Relaxed structures from a DFT study of interstitial Mo in Mo5Si3 (I4/mcm)

They can include metastable forms and reference structures, such as a clean host or a free molecule. Learned potentials proposed many of the starting structures, and made any amorphous part.

A periodic cell (Mo81Si48), relaxed in r2SCAN:
129
Lattice="9.6412 -9.6412 0 -9.6412 -9.6412 0 9.6412 0 -9.7875" pbc="T T T"
Mo 12.258 -15.239 -9.779
Si 11.245 -12.857 -9.765
Mo 8.862 -11.844 -9.779
Si 16.066 -11.241 -9.78
Si 12.86 -8.036 -9.78
Mo 13.711 -12.285 -9.749
Mo 11.817 -10.391 -9.749
Mo 7.464 -8.922 -9.72
Mo 10.413 -7.514 -9.682
Mo 5.538 -6.996 -9.72
Si 8.013 -6.448 -9.739
Mo 6.946 -4.048 -9.682
Mo 9.625 -14.477 -8.592
Si 4.735 -14.43 -8.611
Si 0.03 -9.725 -8.611
Mo 4.81 -9.65 -8.552
Mo 14.464 -9.638 -8.554
Mo 9.629 -4.832 -8.588
Si 9.63 -9.647 -8.532
Si 4.813 -4.83 -8.532
Mo 9.014 -17.239 -7.574
Mo 6.863 -15.088 -7.574
Si 6.456 -17.646 -7.424
Mo 12.322 -13.75 -7.378
Mo 5.553 -12.294 -7.353
Mo 10.351 -11.779 -7.378
Mo 2.166 -8.908 -7.353
Mo 13.716 -6.967 -7.353
Mo 7.494 -0.744 -7.353
Mo 2.643 -13.712 -7.341
Si 8.035 -12.853 -7.316
Mo 0.749 -11.818 -7.341
Si 3.203 -11.257 -7.33
Si 12.85 -11.251 -7.295
Mo 7.468 -10.399 -7.323
Mo 11.812 -8.898 -7.325
Si 6.421 -8.04 -7.311
Mo 8.89 -7.481 -7.309
Mo 4.062 -6.992 -7.323
Si 1.608 -6.425 -7.316
Si 11.253 -6.426 -7.332
Mo 6.98 -5.571 -7.309
Si 8.034 -3.208 -7.332
Mo 5.562 -2.649 -7.325
Mo 9.597 -14.505 -6.111
Si 4.808 -14.443 -6.135
Si 0.017 -9.652 -6.135
Mo 4.811 -9.649 -6.108
Si 9.639 -9.63 -6.11
Mo 14.502 -9.599 -6.121
Si 4.831 -4.821 -6.11
Mo 9.641 -4.82 -6.125
Si 7.83 -16.271 -5.84
Si 11.376 -12.726 -5.234
Si 3.236 -17.643 -4.89
Mo 5.57 -16.553 -4.867
Mo 2.659 -15.198 -4.899
Mo 6.98 -13.732 -4.906
Si 1.615 -12.845 -4.91
Mo 4.088 -12.306 -4.888
Mo -0.738 -11.801 -4.899
Mo 8.943 -11.783 -4.896
Si 6.437 -11.268 -4.879
Si -3.182 -11.224 -4.89
Mo 2.154 -10.373 -4.888
Mo 11.82 -10.317 -4.899
Mo -2.093 -8.89 -4.868
Mo 7.477 -8.908 -4.888
Si 3.193 -8.023 -4.879
Mo 0.728 -7.48 -4.906
Mo 10.393 -7.475 -4.894
Mo 5.552 -6.983 -4.888
Si 8.025 -6.435 -4.893
Mo 2.677 -5.517 -4.896
Mo 6.985 -4.068 -4.894
Mo 4.144 -2.64 -4.899
Mo -0.004 -14.464 -3.685
Si 4.789 -14.434 -3.657
Si 0.027 -9.671 -3.657
Mo -4.796 -9.615 -3.669
Mo 4.818 -9.643 -3.668
Si 9.641 -9.635 -3.675
Mo -1.316 -6.135 -3.704
Si 4.825 -4.819 -3.675
Mo 0.393 -4.426 -3.739
Mo 2.164 -18.539 -2.455
Si 1.605 -16.069 -2.468
Mo 2.627 -13.709 -2.454
Si -1.608 -12.855 -2.468
Si 8.035 -12.896 -2.476
Mo -4.079 -12.296 -2.455
Mo 0.752 -11.834 -2.454
Si -3.181 -8 -2.47
Si 6.424 -8.037 -2.451
Mo 8.891 -7.484 -2.466
Si 1.564 -6.426 -2.476
Mo 6.977 -5.57 -2.466
Si 3.222 -1.597 -2.475
Mo 4.07 -16.606 -2.412
Mo 5.567 -12.31 -2.429
Si 3.207 -11.253 -2.442
Mo -2.146 -10.391 -2.412
Mo 7.477 -10.414 -2.448
Mo 2.151 -8.893 -2.429
Mo 4.046 -6.983 -2.448
Mo 2.736 -4.076 -2.397
Mo 0.743 -2.083 -2.397
Mo -0.646 -7.772 -2.132
Mo -2.953 -5.465 -2.132
Mo -0.032 -4.851 -1.269
Mo -0.011 -14.471 -1.231
Mo -4.807 -9.626 -1.227
Mo 4.813 -9.648 -1.222
Si 9.637 -9.636 -1.239
Si 4.824 -4.824 -1.239
Si 4.662 -14.409 -1.141
Si 0.052 -9.799 -1.141
Mo 0.785 -17.135 -0.086
Mo -2.674 -13.675 -0.086
Si 1.592 -3.228 -0.054
Si -1.629 -16.09 -0.028
Mo -5.567 -12.283 -0.011
Si -3.226 -11.238 -0.008
Mo -7.464 -10.387 -0.011
Mo 7.483 -8.919 -0.039
Si -6.418 -8.045 -0.007
Mo 5.542 -6.977 -0.039
Mo 2.646 -5.575 -0.01
Mo -0.756 -2.174 -0.01

A periodic cell (Mo81Si48), relaxed in r2SCAN:
129
Lattice="9.6412 -9.6412 0 -9.6412 -9.6412 0 9.6412 0 -9.7875" pbc="T T T"
Mo 2.152 -10.368 -9.785
Mo 7.508 -8.872 -9.78
Si 3.228 -8.029 -9.77
Mo 10.388 -7.501 -9.784
Mo 5.575 -6.977 -9.773
Si 8.046 -6.427 -9.775
Mo 12.302 -5.565 -9.769
Mo 6.999 -4.074 -9.775
Si 11.253 -3.21 -9.78
Mo 8.911 -2.155 -9.781
Mo 8.911 -11.854 -9.726
Si 6.426 -11.127 -9.697
Si 4.903 -14.462 -8.565
Mo 7.586 -14.464 -8.562
Mo 10.01 -14.461 -8.564
Si 9.645 -9.664 -8.561
Mo 14.446 -9.653 -8.586
Si 0.004 -9.619 -8.568
Si 4.84 -4.821 -8.564
Mo 9.649 -4.821 -8.564
Mo 4.806 -9.63 -8.542
Si 6.426 -17.798 -7.433
Mo 8.911 -17.07 -7.403
Mo 2.661 -13.717 -7.36
Si 12.869 -11.254 -7.359
Mo 6.998 -5.567 -7.353
Si 8.046 -3.215 -7.354
Mo 5.575 -2.664 -7.356
Mo 12.371 -13.726 -7.308
Mo 5.607 -12.357 -7.338
Mo 0.747 -11.782 -7.345
Mo 10.438 -11.791 -7.323
Si 3.23 -11.272 -7.342
Mo 7.494 -10.319 -7.315
Mo 2.164 -8.925 -7.337
Mo 11.793 -8.915 -7.344
Si 6.435 -8.024 -7.339
Mo 8.911 -7.486 -7.348
Mo 4.106 -6.981 -7.335
Mo 13.697 -6.985 -7.328
Si 11.253 -6.431 -7.348
Mo 7.508 -0.77 -7.349
Si 1.669 -6.488 -7.236
Si 8.076 -12.697 -7.016
Mo 6.727 -15.531 -6.721
Mo 9.599 -14.503 -6.131
Mo 4.819 -9.653 -6.109
Si -0.013 -9.603 -6.129
Si 9.652 -9.642 -6.11
Mo 14.448 -9.649 -6.118
Si 4.841 -4.83 -6.133
Mo 9.656 -4.818 -6.126
Si 4.686 -14.432 -6.043
Mo 6.975 -4.069 -4.96
Mo 2.619 -15.216 -4.86
Si 11.236 -12.872 -4.941
Si 1.606 -12.844 -4.896
Mo 4.067 -12.278 -4.877
Mo -0.74 -11.779 -4.93
Si 6.445 -11.252 -4.893
Mo 2.139 -10.376 -4.884
Mo 11.799 -10.392 -4.889
Mo -2.18 -8.869 -4.921
Mo 7.486 -8.895 -4.888
Si 3.203 -8.036 -4.896
Si 12.819 -8.049 -4.921
Mo 0.734 -7.49 -4.886
Mo 10.385 -7.486 -4.913
Mo 5.561 -6.994 -4.919
Si 8.033 -6.429 -4.93
Mo 2.665 -5.567 -4.895
Mo 4.053 -2.658 -4.943
Si 6.438 -1.591 -4.927
Mo 8.93 -11.783 -4.823
Mo 5.446 -16.633 -4.73
Mo 6.929 -13.702 -4.739
Si -1.59 -6.446 -4.682
Mo 0.008 -14.478 -3.679
Mo -4.836 -9.641 -3.671
Si -0.035 -9.641 -3.671
Mo 4.827 -9.641 -3.671
Si 9.655 -9.641 -3.671
Mo 0.009 -4.805 -3.662
Si 4.783 -4.835 -3.722
Si 4.783 -14.447 -3.619
Si -1.59 -12.836 -2.658
Mo -4.193 -12.291 -2.609
Mo 6.929 -5.581 -2.602
Mo 2.158 -18.532 -2.451
Mo 0.733 -11.793 -2.455
Mo 7.486 -10.388 -2.454
Mo 2.139 -8.907 -2.457
Mo 8.93 -7.5 -2.518
Mo 4.067 -7.005 -2.464
Mo 2.619 -4.066 -2.481
Mo 4.053 -16.625 -2.397
Si 1.594 -16.052 -2.4
Mo 2.665 -13.715 -2.446
Si 8.033 -12.853 -2.412
Mo 5.561 -12.289 -2.422
Si 3.203 -11.247 -2.445
Mo -2.181 -10.413 -2.421
Si -3.203 -8.05 -2.413
Si 6.445 -8.031 -2.448
Mo -0.74 -7.504 -2.411
Si 1.606 -6.439 -2.445
Mo -2.667 -5.573 -2.381
Mo 0.744 -2.156 -2.428
Si 3.179 -1.593 -2.42
Si 4.686 -4.85 -1.298
Si 4.841 -14.453 -1.208
Mo -0.042 -14.421 -1.21
Si -0.013 -9.679 -1.213
Mo -4.835 -9.633 -1.223
Mo 4.818 -9.63 -1.233
Si 9.652 -9.64 -1.231
Mo 0.015 -4.824 -1.215
Mo -2.913 -13.396 -0.617
Si -1.565 -16.227 -0.325
Si 1.669 -12.794 -0.106
Mo 0.796 -17.133 -0.019
Mo 2.729 -15.198 -0.033
Mo -5.586 -12.297 -0.013
Mo 4.107 -12.302 -0.006
Si 6.435 -11.259 -0.002
Mo 2.164 -10.357 -0.004
Mo 7.493 -8.964 -0.026
Si 3.23 -8.01 0.001
Mo 5.606 -6.926 -0.003

A periodic cell (Mo81Si48), relaxed in r2SCAN:
129
Lattice="9.6412 -9.6412 0 -9.6412 -9.6412 0 9.6412 0 -9.7875" pbc="T T T"
Mo 12.305 -15.215 -9.775
Mo 11.81 -10.376 -9.785
Si 3.205 -8.037 -9.782
Si 12.853 -8.018 -9.769
Mo 10.386 -7.486 -9.777
Mo 13.706 -12.3 -9.738
Si 16.074 -11.244 -9.746
Mo 17.131 -8.865 -9.735
Mo 5.557 -7.006 -9.739
Si 8.041 -6.448 -9.72
Mo 6.975 -4.079 -9.716
Mo 8.89 -2.15 -9.747
Si 4.772 -14.535 -8.646
Mo 9.707 -14.513 -8.598
Mo 4.798 -9.676 -8.577
Si 9.666 -9.629 -8.584
Si 0.005 -9.634 -8.548
Mo 14.472 -9.626 -8.546
Si 4.814 -4.833 -8.533
Mo 9.641 -4.822 -8.547
Si 8.16 -12.807 -7.915
Mo 5.232 -12.275 -7.86
Mo 6.968 -15.106 -7.4
Mo 2.664 -13.716 -7.374
Mo 10.441 -11.781 -7.357
Mo 7.571 -10.376 -7.391
Si 6.443 -17.62 -7.316
Mo 8.917 -17.122 -7.35
Mo 12.298 -13.73 -7.337
Mo 0.714 -11.805 -7.333
Si 12.86 -11.238 -7.335
Mo 2.171 -8.887 -7.338
Mo 11.803 -8.888 -7.336
Si 6.426 -8.075 -7.326
Mo 8.886 -7.491 -7.338
Mo 4.077 -6.994 -7.324
Mo 13.727 -6.959 -7.322
Si 1.589 -6.411 -7.262
Si 11.256 -6.438 -7.334
Mo 6.976 -5.589 -7.318
Si 8.018 -3.216 -7.321
Mo 5.555 -2.664 -7.322
Mo 7.474 -0.737 -7.332
Si 3.114 -11.217 -7.243
Si 4.868 -14.414 -6.116
Mo 9.499 -14.346 -6.14
Mo 6.74 -12.54 -6.117
Mo 4.936 -9.782 -6.091
Si 0.003 -9.637 -6.116
Si 9.644 -9.638 -6.116
Mo 14.465 -9.627 -6.112
Si 4.813 -4.828 -6.116
Mo 9.655 -4.817 -6.119
Si 3.229 -8.051 -4.969
Si -1.577 -6.526 -4.987
Mo 5.566 -16.618 -4.858
Mo 2.682 -15.197 -4.909
Si 11.207 -12.856 -4.906
Si 1.661 -12.838 -4.916
Mo -0.738 -11.808 -4.899
Mo 2.16 -10.365 -4.882
Mo 11.791 -10.396 -4.893
Mo -2.164 -8.927 -4.898
Mo 7.501 -8.842 -4.874
Si 12.844 -8.025 -4.897
Mo 0.754 -7.47 -4.893
Mo 10.393 -7.478 -4.895
Mo 5.552 -6.984 -4.895
Si 8.043 -6.422 -4.896
Mo 2.647 -5.564 -4.907
Mo 6.977 -4.085 -4.91
Mo 4.051 -2.665 -4.913
Si 6.424 -1.622 -4.91
Mo 4.176 -12.314 -4.831
Mo 8.906 -11.711 -4.84
Mo 7.005 -14.049 -4.372
Si 6.475 -11.122 -4.316
Mo 0.015 -14.451 -3.685
Mo -4.823 -9.641 -3.685
Si 0.006 -9.636 -3.683
Mo -0.036 -4.842 -3.655
Si 4.808 -4.826 -3.699
Si 4.746 -14.51 -3.585
Mo 4.769 -9.575 -3.633
Si 9.653 -9.615 -3.648
Mo 2.155 -18.538 -2.454
Si 1.623 -16.071 -2.462
Si -1.603 -12.849 -2.486
Mo -4.08 -12.307 -2.516
Mo 0.776 -11.793 -2.497
Mo -2.151 -10.392 -2.485
Mo 4.067 -6.977 -2.457
Mo 6.982 -5.576 -2.494
Mo 2.635 -4.083 -2.493
Si 3.192 -1.6 -2.512
Mo 4.079 -16.647 -2.422
Mo 2.656 -13.704 -2.433
Si 3.221 -11.242 -2.44
Mo 2.158 -8.888 -2.445
Si -3.216 -8.083 -2.44
Si 6.429 -8.02 -2.433
Mo -0.745 -7.495 -2.437
Mo 8.906 -7.472 -2.447
Si 1.603 -6.435 -2.449
Mo 0.748 -2.167 -2.412
Si 8.019 -12.823 -2.324
Mo 5.519 -12.345 -2.284
Mo 7.535 -10.312 -2.3
Mo -2.687 -5.673 -2.217
Mo 0.016 -14.467 -1.254
Si 0.017 -9.606 -1.252
Si 4.788 -4.851 -1.286
Si 4.79 -14.494 -1.158
Mo -4.844 -9.65 -1.231
Mo 4.814 -9.625 -1.19
Si 9.676 -9.623 -1.192
Mo -0.009 -4.843 -1.214
Mo -2.705 -13.762 -0.16
Mo -5.674 -12.328 -0.228
Mo -0.672 -11.747 -0.144
Si -3.183 -11.262 -0.121
Mo 0.753 -17.124 0.001
Si -1.601 -16.061 -0.004
Si 1.62 -12.853 -0.011
Mo -7.496 -10.386 -0.007
Mo -2.167 -8.893 -0.032
Mo 5.578 -6.985 -0.01
Mo 2.635 -5.561 -0.022
Si 1.558 -3.215 -0.004

A periodic cell (Mo81Si48), relaxed in r2SCAN:
129
Lattice="9.6412 -9.6412 0 -9.6412 -9.6412 0 9.6412 0 -9.7875" pbc="T T T"
Mo 10.39 -17.119 -9.784
Si 8.04 -16.062 -9.784
Mo 12.299 -15.21 -9.784
Si 11.242 -12.86 -9.784
Mo 2.167 -10.378 -9.768
Mo 5.558 -6.987 -9.768
Mo 13.677 -12.304 -9.71
Si 16.066 -11.245 -9.73
Mo 17.125 -8.856 -9.709
Si 12.841 -8.019 -9.748
Si 8.038 -6.409 -9.747
Mo 6.971 -4.073 -9.719
Si 11.23 -3.217 -9.747
Mo 8.894 -2.15 -9.719
Si 4.804 -14.521 -8.615
Mo 9.689 -14.509 -8.601
Mo 4.807 -9.627 -8.589
Si 9.701 -9.623 -8.615
Si 0.009 -9.628 -8.534
Mo 14.453 -9.632 -8.533
Si 4.808 -4.829 -8.534
Mo 9.645 -4.824 -8.538
Si 8.024 -12.843 -8.094
Mo 5.389 -12.295 -7.74
Mo 7.476 -10.21 -7.739
Mo 2.683 -13.706 -7.354
Mo 8.886 -7.503 -7.354
Si 6.437 -17.606 -7.311
Mo 8.914 -17.108 -7.336
Mo 6.994 -15.069 -7.309
Mo 12.288 -13.734 -7.337
Mo 0.75 -11.801 -7.326
Mo 10.249 -11.813 -7.309
Si 12.786 -11.257 -7.311
Si 3.178 -11.219 -7.305
Mo 2.169 -8.882 -7.328
Mo 11.779 -8.904 -7.311
Si 6.399 -7.998 -7.306
Mo 4.062 -6.989 -7.328
Mo 13.726 -6.958 -7.311
Si 1.577 -6.397 -7.27
Si 11.262 -6.44 -7.334
Mo 6.981 -5.569 -7.326
Si 8.025 -3.203 -7.318
Mo 5.548 -2.652 -7.321
Mo 7.473 -0.727 -7.32
Si 4.907 -14.375 -6.117
Mo 9.485 -14.305 -6.138
Mo 7.23 -12.052 -6.117
Mo 4.977 -9.797 -6.096
Si 9.556 -9.726 -6.117
Si 0.007 -9.634 -6.117
Mo 14.453 -9.632 -6.115
Si 4.814 -4.827 -6.117
Mo 9.65 -4.829 -6.118
Si 3.243 -8.063 -4.963
Mo 5.576 -16.599 -4.879
Mo 2.683 -15.197 -4.922
Si 1.676 -12.845 -4.923
Mo 4.213 -12.288 -4.924
Mo -0.728 -11.808 -4.913
Mo 2.174 -10.367 -4.897
Mo 11.779 -10.395 -4.88
Mo 7.468 -9.033 -4.924
Mo -2.161 -8.891 -4.907
Si 12.841 -8.02 -4.9
Mo 0.759 -7.472 -4.905
Mo 10.378 -7.503 -4.922
Mo 5.548 -6.994 -4.897
Si -1.578 -6.462 -4.928
Si 8.025 -6.496 -4.923
Mo 2.652 -5.578 -4.905
Mo 6.988 -4.093 -4.913
Si 1.642 -3.241 -4.928
Mo 4.071 -2.659 -4.908
Si 6.437 -1.616 -4.916
Mo 6.987 -13.893 -4.493
Mo 9.072 -11.806 -4.495
Si 6.439 -11.258 -4.139
Mo 0.009 -14.47 -3.7
Mo -4.824 -9.637 -3.695
Si 0.013 -9.631 -3.7
Si 4.811 -4.832 -3.7
Si 4.76 -14.478 -3.619
Mo 4.773 -9.593 -3.632
Si 9.658 -9.581 -3.619
Mo 0.013 -4.833 -3.644
Si 1.621 -16.082 -2.485
Si -1.604 -12.857 -2.503
Mo -4.074 -12.311 -2.514
Mo 0.784 -11.798 -2.524
Mo -2.151 -10.388 -2.514
Si -3.218 -8.052 -2.487
Mo -0.738 -7.474 -2.466
Mo 6.978 -5.605 -2.524
Mo 2.654 -4.082 -2.466
Si 3.232 -1.602 -2.487
Mo 2.167 -18.544 -2.444
Mo 4.082 -16.628 -2.444
Mo 2.654 -13.707 -2.446
Si 3.22 -11.242 -2.449
Mo 2.162 -8.892 -2.45
Si 6.422 -8.04 -2.449
Mo 8.887 -7.474 -2.446
Mo 4.072 -6.982 -2.45
Si 1.618 -6.438 -2.433
Si 8.01 -12.829 -2.294
Mo -2.674 -5.63 -2.296
Mo 0.81 -2.146 -2.297
Mo 5.472 -12.364 -2.228
Mo 7.544 -10.292 -2.228
Mo 0.018 -14.479 -1.269
Si 0.032 -9.595 -1.283
Si 4.775 -4.852 -1.283
Si 4.788 -14.506 -1.163
Mo -4.831 -9.63 -1.238
Mo 4.802 -9.622 -1.177
Si 9.687 -9.609 -1.163
Mo 0.011 -4.831 -1.208
Mo -2.723 -13.809 -0.218
Mo -5.631 -12.315 -0.15
Mo -0.652 -11.738 -0.218
Si -3.189 -11.272 -0.152
Mo -2.146 -8.831 -0.149
Mo 2.166 -10.395 0
Si -6.439 -8.022 -0.013
Mo 0.738 -7.473 -0.002
Mo 5.575 -6.986 0
Mo 2.653 -5.558 -0.002

A periodic cell (Mo81Si48), relaxed in r2SCAN:
129
Lattice="9.6412 -9.6412 0 -9.6412 -9.6412 0 9.6412 0 -9.7875" pbc="T T T"
Mo 10.396 -17.11 -9.775
Mo 12.299 -15.215 -9.759
Mo 6.986 -13.709 -9.785
Si 11.277 -12.828 -9.755
Mo 8.897 -11.796 -9.774
Si 3.218 -8.037 -9.777
Mo 5.566 -6.999 -9.779
Mo 6.987 -4.071 -9.78
Si 6.436 -11.254 -9.747
Mo 17.166 -8.933 -9.664
Mo 15.155 -6.937 -9.693
Mo 13.799 -12.378 -9.597
Mo 11.725 -10.302 -9.647
Si 4.8 -14.437 -8.578
Mo 9.625 -14.44 -8.557
Si 0.024 -9.654 -8.57
Mo 14.467 -9.656 -8.587
Si 9.596 -9.612 -8.551
Mo 9.633 -4.828 -8.589
Mo 4.824 -9.648 -8.534
Si 4.843 -4.878 -8.535
Mo 6.984 -15.2 -7.369
Mo 2.629 -13.748 -7.41
Mo 5.538 -12.331 -7.361
Mo 0.715 -11.825 -7.403
Mo 2.133 -8.88 -7.379
Mo 8.914 -7.456 -7.363
Si 11.243 -6.423 -7.352
Si 8.043 -3.227 -7.353
Si 6.432 -17.671 -7.35
Mo 8.898 -17.108 -7.348
Mo 12.296 -13.727 -7.318
Si 8.002 -12.821 -7.265
Mo 10.379 -11.805 -7.347
Si 3.196 -11.252 -7.348
Si 12.848 -11.256 -7.341
Mo 7.502 -10.357 -7.324
Mo 11.816 -8.866 -7.307
Si 6.426 -8.031 -7.316
Mo 4.068 -6.985 -7.335
Mo 13.695 -7.008 -7.34
Si 1.6 -6.419 -7.333
Mo 6.995 -5.558 -7.348
Mo 5.602 -2.658 -7.298
Mo 7.452 -0.78 -7.341
Si 4.833 -14.563 -6.172
Si -0.108 -9.613 -6.168
Mo 9.627 -14.451 -6.115
Mo 14.466 -9.652 -6.135
Si 9.712 -9.644 -6.139
Si 4.808 -4.792 -6.121
Mo 9.642 -4.817 -6.126
Mo 4.819 -9.645 -6.022
Mo 4.066 -12.518 -5.111
Mo 1.935 -10.346 -5.12
Mo 7.641 -8.85 -5.036
Mo 5.543 -6.881 -4.965
Si 3.226 -17.683 -4.89
Mo 5.575 -16.648 -4.894
Mo 2.66 -15.213 -4.927
Mo 6.956 -13.809 -4.892
Si 1.595 -12.851 -4.895
Mo -0.748 -11.797 -4.919
Mo 8.993 -11.778 -4.883
Si -3.211 -11.252 -4.881
Mo 11.824 -10.4 -4.884
Mo -2.185 -8.909 -4.889
Mo 0.753 -7.487 -4.902
Mo 10.403 -7.471 -4.913
Si -1.605 -6.453 -4.894
Si 8.041 -6.408 -4.859
Mo 2.66 -5.585 -4.89
Mo 6.979 -4.077 -4.905
Si 1.629 -3.226 -4.887
Mo 4.088 -2.655 -4.883
Si 3.233 -8.081 -4.788
Mo 6.483 -11.322 -4.742
Si 4.807 -14.504 -3.675
Mo 0.011 -14.449 -3.668
Mo 3.895 -10.545 -3.702
Mo -4.814 -9.648 -3.664
Si -0.029 -9.633 -3.68
Si 9.682 -9.616 -3.672
Si 5.625 -8.981 -3.675
Mo -0.015 -4.812 -3.665
Si 4.821 -4.802 -3.669
Si 1.625 -16.065 -2.45
Si -1.591 -12.837 -2.45
Si 7.96 -12.775 -2.549
Mo 4.154 -6.976 -2.469
Si 1.624 -6.442 -2.465
Mo 2.661 -4.084 -2.453
Mo 2.183 -18.537 -2.44
Mo 4.087 -16.641 -2.44
Mo 2.675 -13.772 -2.442
Mo 5.441 -12.4 -2.414
Mo -4.068 -12.294 -2.439
Mo 0.726 -11.77 -2.449
Mo -2.169 -10.383 -2.438
Mo 7.546 -10.236 -2.443
Mo 2.105 -8.928 -2.443
Si -3.209 -8.036 -2.436
Mo -0.747 -7.481 -2.449
Mo 8.973 -7.467 -2.443
Mo -2.671 -5.563 -2.421
Mo 6.985 -5.498 -2.443
Mo 0.744 -2.152 -2.429
Si 3.215 -1.614 -2.447
Si 6.595 -7.86 -1.928
Si 3.065 -11.429 -1.719
Mo 4.843 -9.626 -1.331
Si 4.816 -14.501 -1.197
Mo 0.017 -14.442 -1.204
Mo -4.814 -9.652 -1.201
Si -0.021 -9.634 -1.215
Si 9.671 -9.629 -1.216
Mo -0.028 -4.797 -1.246
Si 4.82 -4.812 -1.226
Si 6.42 -11.24 -0.121
Si 3.224 -8.051 -0.072
Si -1.617 -16.076 -0.01
Mo -5.575 -12.295 -0.038
Mo -7.472 -10.389 -0.011
Mo -2.175 -8.889 -0.016
Mo 0.746 -7.467 -0.011
Si -1.616 -6.43 -0.02
Mo 2.653 -5.587 -0.036
Si 1.603 -3.216 -0.025
Mo -0.765 -2.163 -0.024
